Relaxed structures from a DFT study of the reaction Ge2H6(g) → GeH3* + GeH3* (dissociative adsorption) at two neighbouring rebonded atoms at a step's foot (bare Si and bare Si) on otherwise H-covered Si(001)-2×1 with rebonded SB steps

They can include metastable forms and reference structures, such as a clean host or a free molecule. Learned potentials proposed many of the starting structures, and made any amorphous part.

A slab (Ge2H96Si204), relaxed in r2SCAN+rVV10 with the first 128 atoms held:
302
Lattice="15.3748 0 0 0 30.7495 0 0 0 25" pbc="T T F"
H 1.922 0.789 6
H 5.766 0.789 6
H 9.609 0.789 6
H 13.453 0.789 6
H 1.922 3.055 6
H 5.766 3.055 6
H 9.609 3.055 6
H 13.453 3.055 6
H 1.922 4.633 6
H 5.766 4.633 6
H 9.609 4.633 6
H 13.453 4.633 6
H 1.922 6.899 6
H 5.766 6.899 6
H 9.609 6.899 6
H 13.453 6.899 6
H 1.922 8.476 6
H 5.766 8.476 6
H 9.609 8.476 6
H 13.453 8.476 6
H 1.922 10.742 6
H 5.766 10.742 6
H 9.609 10.742 6
H 13.453 10.742 6
H 1.922 12.32 6
H 5.766 12.32 6
H 9.609 12.32 6
H 13.453 12.32 6
H 1.922 14.586 6
H 5.766 14.586 6
H 9.609 14.586 6
H 13.453 14.586 6
H 1.922 16.164 6
H 5.766 16.164 6
H 9.609 16.164 6
H 13.453 16.164 6
H 1.922 18.43 6
H 5.766 18.43 6
H 9.609 18.43 6
H 13.453 18.43 6
H 1.922 20.007 6
H 5.766 20.007 6
H 9.609 20.007 6
H 13.453 20.007 6
H 1.922 22.273 6
H 5.766 22.273 6
H 9.609 22.273 6
H 13.453 22.273 6
H 1.922 23.851 6
H 5.766 23.851 6
H 9.609 23.851 6
H 13.453 23.851 6
H 1.922 26.117 6
H 5.766 26.117 6
H 9.609 26.117 6
H 13.453 26.117 6
H 1.922 27.695 6
H 5.766 27.695 6
H 9.609 27.695 6
H 13.453 27.695 6
H 1.922 29.961 6
H 5.766 29.961 6
H 9.609 29.961 6
H 13.453 29.961 6
Si 1.922 1.922 6.968
Si 5.766 1.922 6.968
Si 9.609 1.922 6.968
Si 13.453 1.922 6.968
Si 1.922 5.766 6.968
Si 5.766 5.766 6.968
Si 9.609 5.766 6.968
Si 13.453 5.766 6.968
Si 1.922 9.609 6.968
Si 5.766 9.609 6.968
Si 9.609 9.609 6.968
Si 13.453 9.609 6.968
Si 1.922 13.453 6.968
Si 5.766 13.453 6.968
Si 9.609 13.453 6.968
Si 13.453 13.453 6.968
Si 1.922 17.297 6.968
Si 5.766 17.297 6.968
Si 9.609 17.297 6.968
Si 13.453 17.297 6.968
Si 1.922 21.14 6.968
Si 5.766 21.14 6.968
Si 9.609 21.14 6.968
Si 13.453 21.14 6.968
Si 1.922 24.984 6.968
Si 5.766 24.984 6.968
Si 9.609 24.984 6.968
Si 13.453 24.984 6.968
Si 1.922 28.828 6.968
Si 5.766 28.828 6.968
Si 9.609 28.828 6.968
Si 13.453 28.828 6.968
Si 0 1.922 8.327
Si 3.844 1.922 8.327
Si 7.687 1.922 8.327
Si 11.531 1.922 8.327
Si 0 5.766 8.327
Si 3.844 5.766 8.327
Si 7.687 5.766 8.327
Si 11.531 5.766 8.327
Si 0 9.609 8.327
Si 3.844 9.609 8.327
Si 7.687 9.609 8.327
Si 11.531 9.609 8.327
Si 0 13.453 8.327
Si 3.844 13.453 8.327
Si 7.687 13.453 8.327
Si 11.531 13.453 8.327
Si 0 17.297 8.327
Si 3.844 17.297 8.327
Si 7.687 17.297 8.327
Si 11.531 17.297 8.327
Si 0 21.14 8.327
Si 3.844 21.14 8.327
Si 7.687 21.14 8.327
Si 11.531 21.14 8.327
Si 0 24.984 8.327
Si 3.844 24.984 8.327
Si 7.687 24.984 8.327
Si 11.531 24.984 8.327
Si 0 28.828 8.327
Si 3.844 28.828 8.327
Si 7.687 28.828 8.327
Si 11.531 28.828 8.327
Si -0.001 3.844 9.63
Si 3.843 3.844 9.63
Si 7.687 3.844 9.63
Si 11.531 3.844 9.631
Si 3.864 11.527 9.614
Si 7.671 11.525 9.62
Si 11.549 11.526 9.619
Si 15.358 11.528 9.613
Si 3.863 26.911 9.616
Si 7.668 26.91 9.615
Si 11.551 26.91 9.616
Si 15.355 26.91 9.616
Si 3.868 15.381 9.668
Si 7.661 15.381 9.668
Si 11.557 15.381 9.668
Si 15.351 15.381 9.667
Si 3.876 19.218 9.711
Si 7.654 19.219 9.71
Si 11.564 19.219 9.711
Si 15.342 19.218 9.711
Si 3.868 23.056 9.669
Si 7.662 23.057 9.669
Si 11.556 23.057 9.669
Si 15.35 23.057 9.669
Si 3.845 7.717 9.794
Si 7.687 7.717 9.795
Si 11.533 7.717 9.795
Si 15.372 7.716 9.795
Si -0.001 30.718 9.793
Si 3.845 30.719 9.794
Si 7.684 30.718 9.793
Si 11.533 30.718 9.794
Si 1.921 3.843 10.945
Si 5.765 3.842 10.945
Si 9.608 3.843 10.945
Si 13.452 3.845 10.947
Si 1.923 11.497 10.866
Si 9.61 11.495 10.884
Si 1.922 26.939 10.869
Si 9.609 26.939 10.869
Si 5.768 11.579 10.959
Si 13.454 11.582 10.954
Si 1.922 15.381 10.953
Si 9.609 15.387 10.95
Si 1.922 19.218 11.006
Si 9.609 19.221 11.005
Si 1.922 23.056 10.953
Si 9.609 23.057 10.952
Si 5.765 26.857 10.958
Si 13.453 26.856 10.957
Si 5.764 15.43 11.072
Si 13.455 15.432 11.071
Si 5.765 23.009 11.072
Si 13.453 23.009 11.073
Si 1.921 7.756 11.234
Si 5.766 7.773 11.243
Si 9.611 7.751 11.236
Si 13.452 7.774 11.246
Si 5.765 19.219 11.174
Si 13.453 19.22 11.174
Si 1.922 30.678 11.234
Si 5.765 30.658 11.244
Si 9.607 30.675 11.231
Si 13.454 30.656 11.242
Si 1.923 13.393 12.16
Si 9.609 13.403 12.159
Si 1.922 25.043 12.161
Si 9.609 25.043 12.161
Si 5.76 13.472 12.336
Si 13.461 13.473 12.333
Si 1.922 17.269 12.304
Si 9.609 17.273 12.304
Si 1.922 21.168 12.304
Si 9.609 21.169 12.304
Si 5.765 24.966 12.338
Si 13.453 24.966 12.338
Si 1.921 2.009 12.428
Si 5.764 2.001 12.426
Si 9.605 2.003 12.423
Si 13.456 1.998 12.422
Si 1.92 5.677 12.43
Si 5.766 5.681 12.428
Si 9.608 5.673 12.437
Si 13.451 5.683 12.437
Si 1.922 9.849 12.522
Si 9.61 9.83 12.538
Si 13.459 9.875 12.55
Si 1.922 28.588 12.525
Si 9.609 28.587 12.525
Si 5.763 9.87 12.558
Si 5.765 17.273 12.556
Si 13.454 17.274 12.556
Si 5.765 21.165 12.556
Si 13.453 21.165 12.556
Si 5.765 28.557 12.559
Si 13.453 28.557 12.559
Si 3.844 2.637 13.642
Si 7.685 2.632 13.641
Si 11.531 2.618 13.633
Si 15.373 2.635 13.642
Si 3.844 5.048 13.642
Si 7.683 5.043 13.646
Si 11.53 5.023 13.641
Si 15.373 5.046 13.648
Si 0.065 13.131 13.568
Si 3.78 13.131 13.568
Si 7.748 13.151 13.56
Si 11.473 13.156 13.557
Si 0.062 25.303 13.567
Si 3.781 25.303 13.567
Si 7.75 25.303 13.567
Si 11.469 25.304 13.567
Si 0.025 10.632 13.733
Si 3.819 10.632 13.735
Si 7.707 10.65 13.698
Si 11.515 10.661 13.685
Si 0.024 27.802 13.736
Si 3.82 27.802 13.736
Si 7.711 27.802 13.736
Si 11.507 27.802 13.736
Si 0.116 17.18 13.804
Si 3.728 17.18 13.804
Si 7.803 17.185 13.804
Si 11.416 17.186 13.803
Si 0.116 21.256 13.804
Si 3.728 21.256 13.804
Si 7.803 21.258 13.803
Si 11.416 21.259 13.803
H 9.685 7.759 14.735
H 13.195 7.844 14.832
Si 0.712 15.066 14.901
Si 3.132 15.066 14.901
Si 8.399 15.075 14.903
Si 10.82 15.076 14.903
Si 0.712 23.369 14.901
Si 3.132 23.369 14.901
Si 8.399 23.371 14.901
Si 10.819 23.371 14.901
H 3.843 2.11 15.039
H 7.688 2.104 15.038
H 11.53 2.093 15.032
H 15.373 2.105 15.039
H 0.002 5.569 15.047
H 3.844 5.573 15.04
H 7.681 5.563 15.046
Si 0.715 19.218 14.981
Si 3.129 19.218 14.981
Si 8.402 19.222 14.981
Si 10.817 19.222 14.981
H 11.523 5.51 15.054
H 0.043 10.14 15.142
H 3.801 10.141 15.144
H 0.039 28.293 15.146
H 3.804 28.293 15.146
H 7.727 28.293 15.146
H 11.491 28.293 15.145
Ge 10.189 8.121 16.132
Ge 12.597 8.11 16.214
H 0.227 15.066 16.314
H 3.617 15.067 16.314
H 7.912 15.072 16.315
H 11.307 15.072 16.315
H 0.227 23.369 16.314
H 3.617 23.369 16.314
H 7.914 23.37 16.314
H 11.304 23.37 16.314
H 0.221 19.219 16.391
H 3.623 19.219 16.391
H 7.908 19.221 16.391
H 11.31 19.221 16.391
H 9.632 9.497 16.486
H 13.126 9.452 16.711
H 9.624 7.091 17.11
H 13.09 7.01 17.152

A slab (Ge2H96Si204), relaxed in r2SCAN+rVV10 with the first 128 atoms held:
302
Lattice="15.3748 0 0 0 30.7495 0 0 0 25" pbc="T T F"
H 1.922 0.789 6
H 5.766 0.789 6
H 9.609 0.789 6
H 13.453 0.789 6
H 1.922 3.055 6
H 5.766 3.055 6
H 9.609 3.055 6
H 13.453 3.055 6
H 1.922 4.633 6
H 5.766 4.633 6
H 9.609 4.633 6
H 13.453 4.633 6
H 1.922 6.899 6
H 5.766 6.899 6
H 9.609 6.899 6
H 13.453 6.899 6
H 1.922 8.476 6
H 5.766 8.476 6
H 9.609 8.476 6
H 13.453 8.476 6
H 1.922 10.742 6
H 5.766 10.742 6
H 9.609 10.742 6
H 13.453 10.742 6
H 1.922 12.32 6
H 5.766 12.32 6
H 9.609 12.32 6
H 13.453 12.32 6
H 1.922 14.586 6
H 5.766 14.586 6
H 9.609 14.586 6
H 13.453 14.586 6
H 1.922 16.164 6
H 5.766 16.164 6
H 9.609 16.164 6
H 13.453 16.164 6
H 1.922 18.43 6
H 5.766 18.43 6
H 9.609 18.43 6
H 13.453 18.43 6
H 1.922 20.007 6
H 5.766 20.007 6
H 9.609 20.007 6
H 13.453 20.007 6
H 1.922 22.273 6
H 5.766 22.273 6
H 9.609 22.273 6
H 13.453 22.273 6
H 1.922 23.851 6
H 5.766 23.851 6
H 9.609 23.851 6
H 13.453 23.851 6
H 1.922 26.117 6
H 5.766 26.117 6
H 9.609 26.117 6
H 13.453 26.117 6
H 1.922 27.695 6
H 5.766 27.695 6
H 9.609 27.695 6
H 13.453 27.695 6
H 1.922 29.961 6
H 5.766 29.961 6
H 9.609 29.961 6
H 13.453 29.961 6
Si 1.922 1.922 6.968
Si 5.766 1.922 6.968
Si 9.609 1.922 6.968
Si 13.453 1.922 6.968
Si 1.922 5.766 6.968
Si 5.766 5.766 6.968
Si 9.609 5.766 6.968
Si 13.453 5.766 6.968
Si 1.922 9.609 6.968
Si 5.766 9.609 6.968
Si 9.609 9.609 6.968
Si 13.453 9.609 6.968
Si 1.922 13.453 6.968
Si 5.766 13.453 6.968
Si 9.609 13.453 6.968
Si 13.453 13.453 6.968
Si 1.922 17.297 6.968
Si 5.766 17.297 6.968
Si 9.609 17.297 6.968
Si 13.453 17.297 6.968
Si 1.922 21.14 6.968
Si 5.766 21.14 6.968
Si 9.609 21.14 6.968
Si 13.453 21.14 6.968
Si 1.922 24.984 6.968
Si 5.766 24.984 6.968
Si 9.609 24.984 6.968
Si 13.453 24.984 6.968
Si 1.922 28.828 6.968
Si 5.766 28.828 6.968
Si 9.609 28.828 6.968
Si 13.453 28.828 6.968
Si 0 1.922 8.327
Si 3.844 1.922 8.327
Si 7.687 1.922 8.327
Si 11.531 1.922 8.327
Si 0 5.766 8.327
Si 3.844 5.766 8.327
Si 7.687 5.766 8.327
Si 11.531 5.766 8.327
Si 0 9.609 8.327
Si 3.844 9.609 8.327
Si 7.687 9.609 8.327
Si 11.531 9.609 8.327
Si 0 13.453 8.327
Si 3.844 13.453 8.327
Si 7.687 13.453 8.327
Si 11.531 13.453 8.327
Si 0 17.297 8.327
Si 3.844 17.297 8.327
Si 7.687 17.297 8.327
Si 11.531 17.297 8.327
Si 0 21.14 8.327
Si 3.844 21.14 8.327
Si 7.687 21.14 8.327
Si 11.531 21.14 8.327
Si 0 24.984 8.327
Si 3.844 24.984 8.327
Si 7.687 24.984 8.327
Si 11.531 24.984 8.327
Si 0 28.828 8.327
Si 3.844 28.828 8.327
Si 7.687 28.828 8.327
Si 11.531 28.828 8.327
Si 0 3.844 9.629
Si 3.842 3.844 9.63
Si 7.69 3.844 9.63
Si 11.533 3.844 9.629
Si 3.856 11.523 9.619
Si 7.675 11.528 9.613
Si 11.562 11.527 9.616
Si 15.343 11.525 9.621
Si 3.863 26.911 9.616
Si 7.668 26.911 9.616
Si 11.551 26.911 9.615
Si 15.355 26.911 9.615
Si 3.863 15.381 9.668
Si 7.664 15.381 9.668
Si 11.56 15.382 9.668
Si 15.346 15.38 9.669
Si 3.876 19.218 9.711
Si 7.655 19.218 9.711
Si 11.565 19.219 9.71
Si 15.342 19.219 9.71
Si 3.868 23.056 9.669
Si 7.663 23.057 9.669
Si 11.556 23.057 9.668
Si 15.35 23.057 9.668
Si 3.837 7.717 9.791
Si 7.693 7.717 9.792
Si 11.542 7.715 9.793
Si 15.362 7.721 9.801
Si -0.001 30.718 9.793
Si 3.846 30.719 9.795
Si 7.685 30.719 9.793
Si 11.534 30.719 9.793
Si 1.921 3.844 10.945
Si 5.766 3.84 10.942
Si 9.612 3.844 10.946
Si 13.454 3.845 10.944
Si 1.913 11.495 10.871
Si 9.616 11.509 10.866
Si 9.613 15.39 10.948
Si 1.922 26.939 10.869
Si 9.609 26.94 10.869
Si 5.773 11.587 10.955
Si 13.447 11.564 10.979
Si 1.918 15.379 10.954
Si 1.921 19.217 11.006
Si 9.61 19.221 11.005
Si 1.922 23.055 10.953
Si 9.61 23.057 10.952
Si 5.766 26.857 10.958
Si 13.453 26.856 10.957
Si 5.763 15.436 11.066
Si 13.452 15.418 11.079
Si 5.766 23.009 11.073
Si 13.453 23.009 11.072
Si 1.917 7.759 11.235
Si 5.765 7.76 11.228
Si 9.619 7.762 11.228
Si 5.766 19.219 11.174
Si 13.454 19.217 11.173
Si 1.922 30.678 11.234
Si 5.766 30.658 11.245
Si 9.609 30.677 11.232
Si 13.455 30.656 11.242
Si 13.447 7.805 11.266
Si 1.909 13.392 12.164
Si 9.641 13.407 12.157
Si 1.922 25.043 12.161
Si 9.61 25.044 12.161
Si 5.751 13.48 12.333
Si 13.434 13.462 12.348
Si 1.919 17.268 12.304
Si 9.614 17.274 12.303
Si 1.922 21.167 12.304
Si 9.61 21.17 12.304
Si 5.766 24.966 12.338
Si 13.453 24.966 12.338
Si 1.922 2.009 12.428
Si 5.766 2.002 12.427
Si 9.61 2.006 12.425
Si 13.457 1.999 12.42
Si 1.92 5.678 12.428
Si 5.764 5.678 12.425
Si 9.617 5.682 12.432
Si 13.455 5.691 12.42
Si 1.903 9.848 12.529
Si 9.753 9.848 12.512
Si 5.733 9.851 12.549
Si 1.922 28.588 12.525
Si 9.609 28.588 12.525
Si 13.364 9.896 12.611
Si 5.764 17.274 12.558
Si 13.452 17.27 12.552
Si 5.766 21.165 12.556
Si 13.453 21.164 12.554
Si 5.766 28.557 12.56
Si 13.454 28.557 12.559
Si 7.767 10.704 13.455
Si 7.756 13.196 13.532
Si 3.845 2.636 13.642
Si 7.688 2.637 13.64
Si 11.537 2.624 13.634
Si 15.373 2.638 13.641
Si 3.843 5.047 13.641
Si 7.688 5.048 13.635
Si 11.543 5.03 13.635
Si 15.37 5.049 13.64
Si 0.049 13.123 13.569
Si 3.772 13.141 13.568
Si 11.465 13.08 13.594
Si 0.063 25.303 13.567
Si 3.782 25.303 13.567
Si 7.75 25.304 13.567
Si 11.469 25.304 13.567
Si 3.805 10.646 13.738
Si 15.365 10.619 13.736
Si 0.024 27.801 13.736
Si 3.82 27.802 13.736
Si 7.712 27.802 13.736
Si 11.508 27.803 13.735
Si 0.113 17.179 13.803
Si 3.725 17.182 13.804
Si 7.806 17.189 13.801
Si 11.419 17.181 13.805
Si 0.115 21.256 13.803
Si 3.728 21.256 13.804
Si 7.804 21.258 13.803
Si 11.417 21.258 13.803
Si 11.488 10.546 14.038
H 9.899 7.583 14.775
Si 0.703 15.062 14.897
Si 3.123 15.072 14.903
Si 8.427 15.088 14.907
Si 10.845 15.055 14.882
Si 0.711 23.369 14.9
Si 3.132 23.369 14.9
Si 8.4 23.371 14.9
Si 10.82 23.371 14.9
H 3.846 2.112 15.04
H 7.688 2.117 15.04
H 11.535 2.101 15.033
H 15.373 2.111 15.038
H 11.556 5.527 15.046
H 3.848 5.575 15.039
H 7.677 5.574 15.035
H 15.372 5.573 15.039
Si 0.713 19.217 14.979
Si 3.127 19.219 14.98
Si 8.406 19.223 14.981
Si 10.821 19.22 14.979
H 3.818 10.146 15.145
H 7.904 10.158 15.073
H 0.039 28.293 15.146
H 3.805 28.294 15.146
H 7.727 28.294 15.146
H 11.493 28.295 15.145
H 0.046 10.144 15.151
Ge 9.948 7.924 16.255
H 0.225 15.07 16.313
H 3.612 15.068 16.315
H 7.919 15.062 16.313
H 11.309 15.08 16.305
H 0.227 23.369 16.313
H 3.616 23.37 16.313
H 7.916 23.371 16.314
H 11.305 23.371 16.313
H 0.221 19.219 16.39
H 3.621 19.218 16.39
H 7.91 19.22 16.39
H 11.311 19.223 16.39
Ge 8.568 9.869 16.548
H 11.354 8.264 16.71
H 9.2 11.2 16.923
H 9.351 6.774 17.066
H 7.251 9.684 17.3

A slab (Ge2H96Si204), relaxed in r2SCAN+rVV10 with the first 128 atoms held:
302
Lattice="15.3748 0 0 0 30.7495 0 0 0 25" pbc="T T F"
H 1.922 0.789 6
H 5.766 0.789 6
H 9.609 0.789 6
H 13.453 0.789 6
H 1.922 3.055 6
H 5.766 3.055 6
H 9.609 3.055 6
H 13.453 3.055 6
H 1.922 4.633 6
H 5.766 4.633 6
H 9.609 4.633 6
H 13.453 4.633 6
H 1.922 6.899 6
H 5.766 6.899 6
H 9.609 6.899 6
H 13.453 6.899 6
H 1.922 8.476 6
H 5.766 8.476 6
H 9.609 8.476 6
H 13.453 8.476 6
H 1.922 10.742 6
H 5.766 10.742 6
H 9.609 10.742 6
H 13.453 10.742 6
H 1.922 12.32 6
H 5.766 12.32 6
H 9.609 12.32 6
H 13.453 12.32 6
H 1.922 14.586 6
H 5.766 14.586 6
H 9.609 14.586 6
H 13.453 14.586 6
H 1.922 16.164 6
H 5.766 16.164 6
H 9.609 16.164 6
H 13.453 16.164 6
H 1.922 18.43 6
H 5.766 18.43 6
H 9.609 18.43 6
H 13.453 18.43 6
H 1.922 20.007 6
H 5.766 20.007 6
H 9.609 20.007 6
H 13.453 20.007 6
H 1.922 22.273 6
H 5.766 22.273 6
H 9.609 22.273 6
H 13.453 22.273 6
H 1.922 23.851 6
H 5.766 23.851 6
H 9.609 23.851 6
H 13.453 23.851 6
H 1.922 26.117 6
H 5.766 26.117 6
H 9.609 26.117 6
H 13.453 26.117 6
H 1.922 27.695 6
H 5.766 27.695 6
H 9.609 27.695 6
H 13.453 27.695 6
H 1.922 29.961 6
H 5.766 29.961 6
H 9.609 29.961 6
H 13.453 29.961 6
Si 1.922 1.922 6.968
Si 5.766 1.922 6.968
Si 9.609 1.922 6.968
Si 13.453 1.922 6.968
Si 1.922 5.766 6.968
Si 5.766 5.766 6.968
Si 9.609 5.766 6.968
Si 13.453 5.766 6.968
Si 1.922 9.609 6.968
Si 5.766 9.609 6.968
Si 9.609 9.609 6.968
Si 13.453 9.609 6.968
Si 1.922 13.453 6.968
Si 5.766 13.453 6.968
Si 9.609 13.453 6.968
Si 13.453 13.453 6.968
Si 1.922 17.297 6.968
Si 5.766 17.297 6.968
Si 9.609 17.297 6.968
Si 13.453 17.297 6.968
Si 1.922 21.14 6.968
Si 5.766 21.14 6.968
Si 9.609 21.14 6.968
Si 13.453 21.14 6.968
Si 1.922 24.984 6.968
Si 5.766 24.984 6.968
Si 9.609 24.984 6.968
Si 13.453 24.984 6.968
Si 1.922 28.828 6.968
Si 5.766 28.828 6.968
Si 9.609 28.828 6.968
Si 13.453 28.828 6.968
Si 0 1.922 8.327
Si 3.844 1.922 8.327
Si 7.687 1.922 8.327
Si 11.531 1.922 8.327
Si 0 5.766 8.327
Si 3.844 5.766 8.327
Si 7.687 5.766 8.327
Si 11.531 5.766 8.327
Si 0 9.609 8.327
Si 3.844 9.609 8.327
Si 7.687 9.609 8.327
Si 11.531 9.609 8.327
Si 0 13.453 8.327
Si 3.844 13.453 8.327
Si 7.687 13.453 8.327
Si 11.531 13.453 8.327
Si 0 17.297 8.327
Si 3.844 17.297 8.327
Si 7.687 17.297 8.327
Si 11.531 17.297 8.327
Si 0 21.14 8.327
Si 3.844 21.14 8.327
Si 7.687 21.14 8.327
Si 11.531 21.14 8.327
Si 0 24.984 8.327
Si 3.844 24.984 8.327
Si 7.687 24.984 8.327
Si 11.531 24.984 8.327
Si 0 28.828 8.327
Si 3.844 28.828 8.327
Si 7.687 28.828 8.327
Si 11.531 28.828 8.327
Si 3.841 3.844 9.63
Si 7.688 3.844 9.631
Si 11.532 3.844 9.629
Si 15.372 3.844 9.629
Si 3.857 11.524 9.618
Si 7.679 11.529 9.613
Si 11.565 11.528 9.614
Si 15.343 11.527 9.619
Si 3.863 26.91 9.616
Si 7.668 26.91 9.616
Si 11.551 26.911 9.615
Si 15.355 26.91 9.615
Si 3.865 15.381 9.669
Si 7.666 15.38 9.668
Si 11.56 15.381 9.67
Si 15.345 15.38 9.669
Si 3.876 19.218 9.711
Si 7.656 19.218 9.711
Si 11.565 19.219 9.71
Si 15.342 19.218 9.71
Si 3.869 23.056 9.669
Si 7.663 23.056 9.669
Si 11.556 23.057 9.668
Si 15.35 23.056 9.668
Si 3.837 7.716 9.791
Si 7.694 7.718 9.793
Si 11.543 7.715 9.793
Si 15.362 7.72 9.8
Si 3.845 30.719 9.794
Si 7.686 30.719 9.794
Si 11.533 30.719 9.794
Si 15.371 30.719 9.793
Si 1.918 3.842 10.943
Si 5.764 3.84 10.945
Si 9.61 3.845 10.944
Si 13.451 3.848 10.947
Si 1.914 11.496 10.868
Si 9.621 11.503 10.864
Si 1.922 26.939 10.869
Si 9.609 26.94 10.869
Si 5.775 11.585 10.952
Si 13.45 11.561 10.979
Si 1.917 15.379 10.952
Si 9.612 15.383 10.953
Si 1.921 19.217 11.006
Si 9.611 19.219 11.005
Si 1.922 23.055 10.953
Si 9.61 23.056 10.953
Si 5.766 26.856 10.957
Si 13.453 26.857 10.958
Si 5.767 15.435 11.067
Si 13.452 15.414 11.081
Si 5.766 23.008 11.073
Si 13.453 23.008 11.072
Si 1.917 7.759 11.233
Si 5.764 7.759 11.228
Si 9.618 7.768 11.226
Si 5.766 19.218 11.174
Si 13.454 19.216 11.173
Si 1.92 30.676 11.232
Si 5.766 30.655 11.243
Si 9.61 30.678 11.233
Si 13.452 30.66 11.245
Si 13.448 7.808 11.266
Si 1.907 13.392 12.16
Si 9.649 13.396 12.162
Si 1.922 25.042 12.161
Si 9.61 25.043 12.161
Si 5.753 13.477 12.334
Si 13.43 13.457 12.349
Si 1.92 17.267 12.303
Si 9.616 17.271 12.304
Si 1.922 21.167 12.304
Si 9.611 21.168 12.303
Si 5.766 24.966 12.338
Si 13.453 24.966 12.337
Si 1.916 2.006 12.425
Si 5.764 1.998 12.424
Si 9.612 2.009 12.427
Si 13.451 2.005 12.425
Si 1.915 5.677 12.426
Si 5.759 5.678 12.433
Si 9.616 5.686 12.423
Si 13.451 5.696 12.421
Si 1.903 9.849 12.526
Si 5.739 9.851 12.545
Si 9.774 9.85 12.511
Si 1.921 28.587 12.525
Si 9.609 28.588 12.525
Si 13.36 9.897 12.609
Si 5.766 17.273 12.559
Si 13.452 17.269 12.551
Si 5.766 21.164 12.557
Si 13.453 21.163 12.554
Si 5.765 28.556 12.559
Si 13.453 28.558 12.559
Si 7.778 10.694 13.445
Si 7.76 13.199 13.537
Si 3.841 2.625 13.637
Si 7.686 2.632 13.637
Si 11.532 2.641 13.643
Si 15.37 2.639 13.641
Si 3.833 5.033 13.639
Si 7.691 5.042 13.628
Si 11.535 5.053 13.641
Si 15.366 5.05 13.639
Si 0.048 13.121 13.567
Si 3.771 13.144 13.563
Si 11.468 13.061 13.603
Si 0.062 25.302 13.567
Si 3.781 25.302 13.567
Si 7.75 25.303 13.567
Si 11.469 25.303 13.567
Si 15.363 10.616 13.733
Si 3.806 10.652 13.729
Si 0.023 27.801 13.736
Si 3.819 27.801 13.736
Si 7.711 27.801 13.736
Si 11.508 27.802 13.736
Si 0.113 17.178 13.803
Si 3.726 17.182 13.803
Si 7.808 17.189 13.801
Si 11.421 17.176 13.806
Si 0.115 21.255 13.803
Si 3.728 21.256 13.804
Si 7.804 21.258 13.803
Si 11.417 21.256 13.803
Si 11.499 10.513 14.073
Si 10.852 15.046 14.881
Si 0.702 15.06 14.896
Si 3.123 15.072 14.902
Si 8.433 15.092 14.91
Si 0.711 23.368 14.9
Si 3.132 23.369 14.9
Si 8.4 23.37 14.9
Si 10.821 23.369 14.9
H -0.001 2.112 15.039
H 3.841 2.103 15.036
H 7.686 2.119 15.04
H 11.529 2.114 15.04
H 3.824 5.542 15.044
H 0 5.575 15.038
H 7.695 5.556 15.035
H 11.526 5.579 15.04
H 5.393 7.678 14.98
Si 0.713 19.216 14.979
Si 3.127 19.219 14.98
Si 8.408 19.223 14.982
Si 10.823 19.217 14.978
H 9.147 8.058 15.12
H 0.05 10.141 15.149
H 3.813 10.16 15.139
H 7.881 10.219 15.122
H 0.04 28.293 15.146
H 3.804 28.293 15.146
H 7.727 28.293 15.146
H 11.492 28.294 15.146
Ge 8.202 8.866 15.993
Ge 6.016 7.929 16.345
H 0.225 15.069 16.312
H 3.613 15.065 16.314
H 7.921 15.064 16.313
H 11.311 15.077 16.304
H 0.227 23.369 16.313
H 3.616 23.369 16.314
H 7.916 23.37 16.314
H 11.305 23.37 16.313
H 0.221 19.218 16.389
H 3.621 19.218 16.39
H 7.912 19.221 16.391
H 11.313 19.222 16.39
H 6.171 6.623 17.109
H 5.184 8.92 17.143
H 8.906 9.449 17.21
